Relaxed structures: In0.5Ga0.5As0.9375Sb0.0625/Al0.625Ga0.375As0.5Sb0.5 on InP(110)

Each layer is strained to the substrate's lattice, and an alloy is one quasirandom cell.

Bulk In0.5Ga0.5As0.9375Sb0.0625, strained in its (110) plane (15 As, 8 Ga, 8 In and 1 Sb atoms), relaxed in r2SCAN+rVV10:
32
Lattice="8.3226 0 0 0 11.77 0 0 0 8.3538" pbc="T T T"
As 2.187 4.525 1.039
Sb 6.247 10.075 1.03
In 0.047 0.04 1.09
In 4.119 0.03 1.08
As 6.136 4.409 1.149
Ga 4.199 5.92 1.082
In 8.287 5.936 1.077
As 2.08 10.184 1.159
As 8.224 1.618 3.161
In 2.116 3.022 3.18
Ga 6.199 3.007 3.176
As 4.153 7.328 3.153
Ga 6.211 8.707 3.249
Ga 2.12 8.784 3.176
As 4.254 1.493 3.261
As 0.016 7.434 3.252
As 6.238 4.524 5.121
As 2.182 10.294 5.116
As 2.078 4.635 5.216
Ga 4.176 5.917 5.191
Ga 8.302 5.926 5.182
As 6.138 10.184 5.215
Ga 4.192 11.709 5.182
In 8.289 11.721 5.185
As 4.15 1.373 7.181
As 8.233 7.326 7.186
Ga 6.202 8.687 7.175
As 0.019 1.496 7.292
In 2.125 3.019 7.252
In 6.206 2.993 7.275
As 4.246 7.221 7.297
In 2.113 8.782 7.28

A superlattice of the two layers (20 Al, 46 As, 28 Ga, 16 In and 18 Sb atoms), relaxed in r2SCAN:
128
Lattice="8.3226 0 0 0 11.77 0 0 0 33.4279" pbc="T T T"
In 0.047 0.075 1.037
As 2.156 4.395 1
As 6.161 4.32 1.078
Ga 4.178 5.811 1.135
In 8.298 5.861 1.147
Sb 6.256 10.108 1.076
As 2.057 10.163 1.091
In 4.1 0.004 1.19
Ga 6.21 2.956 3.146
Ga 2.109 8.741 3.124
As 8.232 1.571 3.167
In 2.111 2.976 3.197
As 4.141 7.26 3.169
Ga 6.208 8.648 3.243
As 4.252 1.468 3.343
As 0.015 7.384 3.289
As 6.238 4.485 5.097
As 2.186 10.24 5.083
As 2.077 4.598 5.23
Ga 4.177 5.882 5.219
Ga 8.3 5.89 5.226
As 6.133 10.12 5.229
Ga 4.194 11.658 5.23
In 8.285 11.656 5.179
As 4.15 1.318 7.23
In 6.207 2.942 7.246
As 8.231 7.286 7.231
Ga 6.204 8.653 7.214
As 0.015 1.437 7.291
In 2.121 2.964 7.258
As 4.246 7.188 7.315
In 2.11 8.743 7.26
As 2.189 4.479 9.397
Ga 4.201 5.873 9.435
Sb 6.25 10.035 9.438
In 0.046 0.012 9.47
As 6.138 4.362 9.477
In 8.289 5.889 9.474
As 2.077 10.148 9.491
In 4.12 11.764 9.496
As 8.235 1.595 11.548
Ga 6.206 2.979 11.508
As 4.148 7.276 11.499
Ga 2.121 8.743 11.5
In 2.12 3.016 11.561
As 4.256 1.473 11.67
As 0.025 7.379 11.664
Ga 6.215 8.643 11.65
As 6.243 4.497 13.448
As 2.19 10.266 13.413
In 8.292 11.662 13.55
As 2.083 4.593 13.639
Ga 4.191 5.9 13.552
Ga 8.296 5.906 13.633
As 6.15 10.141 13.607
Ga 4.208 11.667 13.584
In 6.229 2.906 15.531
As 4.189 1.267 15.629
In 2.097 2.853 15.597
As 4.28 7.307 15.592
In 2.096 8.768 15.565
As 8.3 1.346 15.719
As 8.214 7.33 15.666
Ga 6.234 8.821 15.696
Al 4.178 6.012 17.662
As 6.267 10.306 17.741
Ga 4.276 0.012 17.758
Al 8.204 0.064 17.793
Sb 6.248 4.444 17.85
Sb 2.066 4.479 17.827
Ga 8.297 6.058 17.781
Sb 2.066 10.368 17.841
As 4.2 1.438 19.797
Ga 2.08 2.777 19.831
As 8.272 7.456 19.838
Al 6.341 8.991 19.849
As 8.286 1.446 19.861
Sb 4.188 7.465 19.855
Al 6.245 2.86 19.962
Al 1.958 8.869 20.005
Al 8.208 5.911 21.768
Al 4.164 11.727 21.777
Ga 8.314 0.071 21.926
Sb 2.051 4.38 21.892
As 6.291 4.37 21.903
Al 4.293 5.788 21.887
As 2.043 10.417 21.914
As 6.276 10.412 21.883
Ga 6.345 2.988 23.943
Sb 4.201 7.442 23.947
Sb 8.294 7.431 23.95
Al 2.08 8.986 23.907
Sb 4.184 1.471 23.965
As 8.281 1.467 23.993
Ga 1.961 2.884 24.022
Al 6.255 9.089 23.986
Al 8.222 0.138 26.096
Sb 2.045 4.399 26.148
Al 4.162 5.952 26.114
As 6.285 10.398 26.098
Ga 4.27 0.04 26.175
Sb 6.277 4.407 26.167
Ga 8.322 6.035 26.188
Sb 2.06 10.381 26.161
As 4.199 1.44 28.197
As 8.288 1.444 28.204
Ga 2.079 2.749 28.19
As 8.274 7.47 28.193
Al 6.351 9.012 28.158
Al 6.249 2.859 28.333
Sb 4.195 7.477 28.259
Al 1.957 8.889 28.361
Al 8.213 5.902 30.089
Sb 2.05 4.398 30.201
As 6.272 10.418 30.206
Al 4.154 11.725 30.152
Ga 0.003 0.087 30.28
As 6.287 4.374 30.289
Al 4.281 5.782 30.275
As 2.048 10.4 30.325
Sb 0.006 7.4 32.241
Al 6.225 8.921 32.171
Sb 4.153 1.519 32.29
As -0.001 1.574 32.296
Ga 2 3.006 32.401
Ga 6.311 3.022 32.385
Sb 4.157 7.332 32.394
Al 2.092 8.982 32.361
